Relaxed structures: Fm-3m Al(110) on Pm-3m Ca3PN(110)

3 cells of Al(110) on 1 of Ca3PN(110), with [1-1-2] along [001]; the film is strained by −3.6% and −3.6% in the plane and +4.0% along its normal. The learned potential PET-MAD placed the film on the substrate, for up to three pairs of terminations. DFT then relaxed up to 6 Å on each side of the interface, with the rest of the substrate held and the rest of the film rigid, and the same atoms of each slab alone.

The interface (27 Al, 21 Ca, 7 N and 7 P atoms), relaxed in r2SCAN+rVV10:
62
Lattice="4.6974 0 0 0 6.6432 0 0 0 50.4" pbc="T T F"
Ca 2.343 5.434 7.546
Ca 4.695 3.083 8.581
N 2.345 3.471 8.606
P 4.69 6.525 8.892
Ca 2.348 1.42 10.069
Ca 2.348 4.696 10.573
Ca 0 0.044 11.973
P 4.691 3.273 12.035
N 2.346 6.624 11.962
Ca 2.349 1.661 13.616
Ca 2.349 4.982 13.616
P 0 0 15.277
Ca 0 3.322 15.277
N 2.349 3.322 15.277
Ca 2.349 1.661 16.938
Ca 2.349 4.982 16.938
Ca 0 0 18.599
N 2.349 0 18.599
P 0 3.322 18.599
Ca 2.349 1.661 20.259
Ca 2.349 4.982 20.259
P 0 0 21.92
Ca 0 3.322 21.92
N 2.349 3.322 21.92
Ca 2.349 1.661 23.581
Ca 2.349 4.982 23.581
Ca 0.001 0.049 25.176
P 4.694 3.291 25.205
N 2.349 6.607 25.246
Ca 2.344 4.765 26.697
Ca 2.355 1.353 27.133
P 0.015 6.405 28.169
Ca 4.686 3.389 28.379
N 2.334 3.308 28.606
Ca 2.24 5.419 30.101
Al 2.35 2.375 30.234
Al 4.545 0.815 30.392
Al 0.095 3.379 31.452
Al 4.25 5.793 32.584
Al 1.2 1.237 32.728
Al 2.541 3.538 32.743
Al 1.897 5.726 34.132
Al 3.481 1.292 34.158
Al 0.257 3.533 34.199
Al 1.108 1.306 35.654
Al 2.644 3.524 35.675
Al 4.225 5.732 35.666
Al 3.444 1.31 37.154
Al 0.312 3.524 37.154
Al 1.878 5.739 37.154
Al 1.094 1.31 38.628
Al 2.66 3.524 38.628
Al 4.226 5.739 38.628
Al 3.444 1.307 40.073
Al 0.312 3.522 40.073
Al 1.878 5.736 40.073
Al 1.094 1.304 41.558
Al 2.66 3.518 41.558
Al 4.226 5.733 41.558
Al 3.442 1.304 42.982
Al 0.31 3.518 42.982
Al 1.876 5.733 42.982

The slab of Pm-3m Ca3PN(110) alone (21 Ca, 7 N and 7 P atoms), relaxed in r2SCAN+rVV10:
35
Lattice="4.6974 0 0 0 6.6432 0 0 0 35.84" pbc="T T F"
Ca 2.343 5.434 6.864
Ca 4.695 3.083 7.899
N 2.345 3.471 7.925
P 4.69 6.525 8.211
Ca 2.348 1.42 9.387
Ca 2.348 4.696 9.891
Ca 0 0.044 11.291
N 2.346 6.624 11.281
P 4.691 3.273 11.354
Ca 2.349 1.661 12.935
Ca 2.349 4.982 12.935
P 0 0 14.596
Ca 0 3.322 14.596
N 2.349 3.322 14.596
Ca 2.349 1.661 16.257
Ca 2.349 4.982 16.257
Ca 0 0 17.917
N 2.349 0 17.917
P 0 3.322 17.917
Ca 2.349 1.661 19.578
Ca 2.349 4.982 19.578
P 0 0 21.239
Ca 0 3.322 21.239
N 2.349 3.322 21.239
Ca 2.349 1.661 22.9
Ca 2.349 4.982 22.9
P 0 3.25 24.523
Ca 0 0.047 24.563
N 2.349 6.614 24.58
Ca 2.349 4.689 25.959
Ca 2.349 1.415 26.452
P 0.001 6.534 27.666
Ca 0.001 3.084 27.942
N 2.349 3.486 27.937
Ca 2.35 5.465 28.977

The strained slab of Fm-3m Al(110) alone (27 Al atoms), relaxed in r2SCAN+rVV10:
27
Lattice="4.6974 0 0 0 6.6432 0 0 0 25.6" pbc="T T F"
Al 3.439 1.282 6.99
Al 0.307 3.496 6.99
Al 1.873 5.711 6.99
Al 1.091 1.283 8.382
Al 2.657 3.497 8.382
Al 4.223 5.711 8.382
Al 3.44 1.284 9.869
Al 0.309 3.498 9.869
Al 1.875 5.712 9.869
Al 1.092 1.285 11.32
Al 2.658 3.499 11.32
Al 4.224 5.714 11.32
Al 3.441 1.286 12.798
Al 0.31 3.501 12.798
Al 1.875 5.715 12.798
Al 1.091 1.286 14.272
Al 2.657 3.501 14.272
Al 4.223 5.715 14.272
Al 3.442 1.284 15.716
Al 0.31 3.498 15.716
Al 1.876 5.713 15.716
Al 1.092 1.281 17.202
Al 2.657 3.495 17.202
Al 4.223 5.709 17.202
Al 3.439 1.28 18.626
Al 0.307 3.495 18.626
Al 1.873 5.709 18.626
